Relaxed structures from a DFT study of atomic C adsorbed on Ir(111) precovered with 3.9 O per nm²

They can include metastable forms and reference structures, such as a clean host or a free molecule. Learned potentials proposed many of the starting structures, and made any amorphous part.

A slab (CIr96O4), relaxed in rev-vdW-DF2 with the first 64 atoms held:
101
Lattice="10.9144 0 0 -5.4572 9.4522 0 0 0 25" pbc="T T F"
Ir 1.364 0.788 6
Ir 4.093 0.788 6
Ir 6.822 0.788 6
Ir 9.55 0.788 6
Ir 0 3.151 6
Ir 2.729 3.151 6
Ir 5.457 3.151 6
Ir 8.186 3.151 6
Ir -1.364 5.514 6
Ir 1.364 5.514 6
Ir 4.093 5.514 6
Ir 6.822 5.514 6
Ir -2.729 7.877 6
Ir 0 7.877 6
Ir 2.729 7.877 6
Ir 5.457 7.877 6
Ir 0 0 8.228
Ir 2.729 0 8.228
Ir 5.457 0 8.228
Ir 8.186 0 8.228
Ir -1.364 2.363 8.228
Ir 1.364 2.363 8.228
Ir 4.093 2.363 8.228
Ir 6.822 2.363 8.228
Ir -2.729 4.726 8.228
Ir 0 4.726 8.228
Ir 2.729 4.726 8.228
Ir 5.457 4.726 8.228
Ir -4.093 7.089 8.228
Ir -1.364 7.089 8.228
Ir 1.364 7.089 8.228
Ir 4.093 7.089 8.228
Ir 0 1.575 10.456
Ir 2.729 1.575 10.456
Ir 5.457 1.575 10.456
Ir 8.186 1.575 10.456
Ir -1.364 3.938 10.456
Ir 1.364 3.938 10.456
Ir 4.093 3.938 10.456
Ir 6.822 3.938 10.456
Ir -2.729 6.301 10.456
Ir 0 6.301 10.456
Ir 2.729 6.301 10.456
Ir 5.457 6.301 10.456
Ir -4.093 8.665 10.456
Ir -1.364 8.665 10.456
Ir 1.364 8.665 10.456
Ir 4.093 8.665 10.456
Ir 1.364 0.788 12.684
Ir 4.093 0.788 12.684
Ir 6.822 0.788 12.684
Ir 9.55 0.788 12.684
Ir 0 3.151 12.684
Ir 2.729 3.151 12.684
Ir 5.457 3.151 12.684
Ir 8.186 3.151 12.684
Ir -1.364 5.514 12.684
Ir 1.364 5.514 12.684
Ir 4.093 5.514 12.684
Ir 6.822 5.514 12.684
Ir -2.729 7.877 12.684
Ir 0 7.877 12.684
Ir 2.729 7.877 12.684
Ir 5.457 7.877 12.684
Ir 2.731 0.018 14.897
Ir 8.198 0.003 14.918
Ir -1.362 2.376 14.912
Ir 1.361 2.365 14.88
Ir 4.098 2.365 14.874
Ir 6.827 2.364 14.879
Ir -2.724 4.741 14.915
Ir 0.008 4.71 14.926
Ir 2.745 4.734 14.894
Ir 5.46 4.716 14.933
Ir -4.083 7.077 14.919
Ir -1.358 7.083 14.876
Ir 1.366 7.076 14.917
Ir 4.099 7.083 14.865
Ir -0.013 9.438 14.907
Ir 5.473 9.419 14.921
Ir 0.018 1.536 17.079
Ir 5.468 1.521 17.071
Ir 8.185 1.538 17.131
Ir 2.734 1.589 17.129
Ir 1.404 3.918 17.138
Ir 4.143 3.881 17.133
Ir 5.513 6.24 17.142
Ir 0.058 6.3 17.135
Ir 2.677 6.285 17.13
Ir -4.051 8.712 17.113
Ir -1.334 8.707 17.14
Ir 1.32 8.677 17.06
Ir 4.104 8.736 17.136
Ir -1.289 3.882 17.202
Ir 6.783 3.908 17.153
Ir -2.738 6.304 17.21
C 4.102 7.084 18.165
O 8.139 3.092 18.438
O -1.268 5.529 18.445
O 2.759 3.133 18.462
O -2.703 7.975 18.46

A slab (CIr96O4), relaxed in rev-vdW-DF2 with the first 64 atoms held:
101
Lattice="10.9144 0 0 -5.4572 9.4522 0 0 0 25" pbc="T T F"
Ir 1.364 0.788 6
Ir 4.093 0.788 6
Ir 6.822 0.788 6
Ir 9.55 0.788 6
Ir 0 3.151 6
Ir 2.729 3.151 6
Ir 5.457 3.151 6
Ir 8.186 3.151 6
Ir -1.364 5.514 6
Ir 1.364 5.514 6
Ir 4.093 5.514 6
Ir 6.822 5.514 6
Ir -2.729 7.877 6
Ir 0 7.877 6
Ir 2.729 7.877 6
Ir 5.457 7.877 6
Ir 0 0 8.228
Ir 2.729 0 8.228
Ir 5.457 0 8.228
Ir 8.186 0 8.228
Ir -1.364 2.363 8.228
Ir 1.364 2.363 8.228
Ir 4.093 2.363 8.228
Ir 6.822 2.363 8.228
Ir -2.729 4.726 8.228
Ir 0 4.726 8.228
Ir 2.729 4.726 8.228
Ir 5.457 4.726 8.228
Ir -4.093 7.089 8.228
Ir -1.364 7.089 8.228
Ir 1.364 7.089 8.228
Ir 4.093 7.089 8.228
Ir 0 1.575 10.456
Ir 2.729 1.575 10.456
Ir 5.457 1.575 10.456
Ir 8.186 1.575 10.456
Ir -1.364 3.938 10.456
Ir 1.364 3.938 10.456
Ir 4.093 3.938 10.456
Ir 6.822 3.938 10.456
Ir -2.729 6.301 10.456
Ir 0 6.301 10.456
Ir 2.729 6.301 10.456
Ir 5.457 6.301 10.456
Ir -4.093 8.665 10.456
Ir -1.364 8.665 10.456
Ir 1.364 8.665 10.456
Ir 4.093 8.665 10.456
Ir 1.364 0.788 12.684
Ir 4.093 0.788 12.684
Ir 6.822 0.788 12.684
Ir 9.55 0.788 12.684
Ir 0 3.151 12.684
Ir 2.729 3.151 12.684
Ir 5.457 3.151 12.684
Ir 8.186 3.151 12.684
Ir -1.364 5.514 12.684
Ir 1.364 5.514 12.684
Ir 4.093 5.514 12.684
Ir 6.822 5.514 12.684
Ir -2.729 7.877 12.684
Ir 0 7.877 12.684
Ir 2.729 7.877 12.684
Ir 5.457 7.877 12.684
Ir 10.906 0.005 14.927
Ir -1.349 2.357 14.91
Ir 1.37 2.367 14.882
Ir 4.08 2.353 14.918
Ir 6.814 2.365 14.882
Ir -2.713 4.718 14.931
Ir 0 4.734 14.89
Ir 2.735 4.722 14.928
Ir 5.459 4.723 14.883
Ir -4.077 7.103 14.923
Ir -1.361 7.088 14.866
Ir 1.356 7.088 14.888
Ir 4.095 7.08 14.883
Ir -2.717 9.443 14.889
Ir 0.014 9.445 14.93
Ir 2.727 9.45 14.88
Ir 5.469 1.542 17.144
Ir 2.734 1.551 17.133
Ir 8.182 1.566 17.076
Ir -1.388 3.9 17.12
Ir 4.063 3.948 17.149
Ir 6.856 3.931 17.149
Ir -2.794 6.248 17.14
Ir 0.046 6.275 17.122
Ir 5.484 6.308 17.075
Ir 4.085 8.638 17.119
Ir -4.123 8.651 17.108
Ir -1.337 8.717 17.135
Ir 1.392 8.701 17.134
Ir -0.046 1.524 17.223
Ir 1.413 3.985 17.163
Ir 2.746 6.253 17.16
C -1.352 7.079 18.171
O 0.019 3.203 18.427
O 5.463 3.151 18.421
O 2.739 7.854 18.441
O 1.41 0.733 18.461

A slab (CIr96O4), relaxed in rev-vdW-DF2 with the first 64 atoms held:
101
Lattice="10.9144 0 0 -5.4572 9.4522 0 0 0 25" pbc="T T F"
Ir 1.364 0.788 6
Ir 4.093 0.788 6
Ir 6.822 0.788 6
Ir 9.55 0.788 6
Ir 0 3.151 6
Ir 2.729 3.151 6
Ir 5.457 3.151 6
Ir 8.186 3.151 6
Ir -1.364 5.514 6
Ir 1.364 5.514 6
Ir 4.093 5.514 6
Ir 6.822 5.514 6
Ir -2.729 7.877 6
Ir 0 7.877 6
Ir 2.729 7.877 6
Ir 5.457 7.877 6
Ir 0 0 8.228
Ir 2.729 0 8.228
Ir 5.457 0 8.228
Ir 8.186 0 8.228
Ir -1.364 2.363 8.228
Ir 1.364 2.363 8.228
Ir 4.093 2.363 8.228
Ir 6.822 2.363 8.228
Ir -2.729 4.726 8.228
Ir 0 4.726 8.228
Ir 2.729 4.726 8.228
Ir 5.457 4.726 8.228
Ir -4.093 7.089 8.228
Ir -1.364 7.089 8.228
Ir 1.364 7.089 8.228
Ir 4.093 7.089 8.228
Ir 0 1.575 10.456
Ir 2.729 1.575 10.456
Ir 5.457 1.575 10.456
Ir 8.186 1.575 10.456
Ir -1.364 3.938 10.456
Ir 1.364 3.938 10.456
Ir 4.093 3.938 10.456
Ir 6.822 3.938 10.456
Ir -2.729 6.301 10.456
Ir 0 6.301 10.456
Ir 2.729 6.301 10.456
Ir 5.457 6.301 10.456
Ir -4.093 8.665 10.456
Ir -1.364 8.665 10.456
Ir 1.364 8.665 10.456
Ir 4.093 8.665 10.456
Ir 1.364 0.788 12.684
Ir 4.093 0.788 12.684
Ir 6.822 0.788 12.684
Ir 9.55 0.788 12.684
Ir 0 3.151 12.684
Ir 2.729 3.151 12.684
Ir 5.457 3.151 12.684
Ir 8.186 3.151 12.684
Ir -1.364 5.514 12.684
Ir 1.364 5.514 12.684
Ir 4.093 5.514 12.684
Ir 6.822 5.514 12.684
Ir -2.729 7.877 12.684
Ir 0 7.877 12.684
Ir 2.729 7.877 12.684
Ir 5.457 7.877 12.684
Ir 8.194 0.006 14.923
Ir 1.358 2.365 14.883
Ir 4.111 2.351 14.897
Ir 6.824 2.363 14.874
Ir 9.538 2.368 14.934
Ir -2.724 4.74 14.912
Ir -0.008 4.718 14.905
Ir 2.748 4.733 14.899
Ir 5.472 4.727 14.917
Ir -4.084 7.08 14.918
Ir -1.355 7.084 14.874
Ir 1.375 7.093 14.929
Ir 4.098 7.088 14.863
Ir -2.73 9.449 14.868
Ir -0.013 9.438 14.904
Ir 5.469 9.423 14.918
Ir 0.059 1.553 17.079
Ir 2.732 1.619 17.072
Ir 5.401 1.557 17.145
Ir 1.409 3.902 17.073
Ir 4.124 3.873 17.066
Ir 2.673 6.247 17.13
Ir 5.504 6.236 17.142
Ir 0.063 6.314 17.142
Ir 1.303 8.637 17.108
Ir -4.063 8.711 17.121
Ir -1.385 8.683 17.123
Ir 4.124 8.712 17.133
Ir 8.222 1.543 17.215
Ir -1.294 3.892 17.205
Ir 6.787 3.945 17.151
Ir -2.754 6.317 17.218
C 4.097 7.075 18.169
O 6.754 0.738 18.434
O 8.139 3.173 18.443
O -1.259 5.536 18.432
O -2.727 7.978 18.476
